Relaxed point defects in Ni2GeGa3 (R3m)

Each is one defect in a periodic cell, named by the atoms that it adds and removes. Nearby atoms may have rearranged, and its site needn't be the most stable one. Unless it was free, the lattice is the bulk crystal's, which may come from another functional.

One interstitial H atom (Ga24Ge8HNi16), relaxed in r2SCAN with the lattice free:
49
Lattice="3.9786 -6.9276 0.0205 -11.9674 6.9094 -0.0409 15.9226 -9.193 -12.8297" pbc="T T T"
Ni 17.888 -12.654 -12.813
Ni 11.903 -9.202 -12.833
Ni 15.902 -9.193 -12.823
Ni 9.917 -5.738 -12.848
Ga 13.904 -10.355 -12.117
Ga 7.92 -6.901 -12.138
Ga 11.911 -6.889 -12.125
Ga 5.925 -3.433 -12.14
Ge 5.917 -5.732 -10.456
Ge 3.924 -2.278 -10.457
Ge 11.89 -9.204 -10.435
Ge 9.912 -5.735 -10.445
Ni 13.891 -10.361 -9.683
Ni 7.919 -6.886 -9.703
Ni 11.896 -6.881 -9.693
Ni 5.915 -3.428 -9.699
Ga 1.914 -1.118 -8.957
Ga 7.906 -4.577 -8.854
Ga 9.919 -8.05 -8.824
Ga 3.931 -4.602 -8.844
Ga 8.021 -6.842 -7.256
Ga 1.936 -3.563 -7.277
H 3.111 -1.808 -7.302
Ga -0.005 -0.01 -7.268
Ga 5.951 -3.448 -7.24
Ni 2.035 -1.187 -6.491
Ni 3.967 -4.64 -6.406
Ni 7.937 -4.595 -6.387
Ni -1.998 -1.152 -6.427
Ga 5.96 -5.801 -5.704
Ga 0.004 -2.298 -5.725
Ga -2.005 1.145 -5.694
Ga 4.057 -2.355 -5.631
Ge 3.961 -4.634 -3.997
Ge -2.006 -1.15 -4.017
Ge 1.981 -1.156 -4.048
Ge -4.009 2.302 -4.032
Ni 5.962 -5.774 -3.263
Ni -0.018 -2.314 -3.283
Ni -2.017 1.152 -3.268
Ni 3.969 -2.304 -3.246
Ga 1.97 -3.464 -2.411
Ga -4.015 -0.011 -2.431
Ga -0.01 -0.007 -2.421
Ga -5.996 3.449 -2.446
Ga -8.001 4.607 -0.852
Ga -0.029 -2.31 -0.829
Ga -6.013 1.143 -0.849
Ga -2.016 1.152 -0.826
